Relaxed crystal structures

Cs3SbBr6 (R-3c), relaxed in r2SCAN+rVV10:
{"group": "R-3c", "cell": {"a": 13.497, "c": 16.223}, "sites": [["Sb", "6b", 0, 0, 0], ["Cs", "18e", 0.37, 0, 0.25], ["Br", "36f", 0.1797, 0.0229, 0.1018]]}
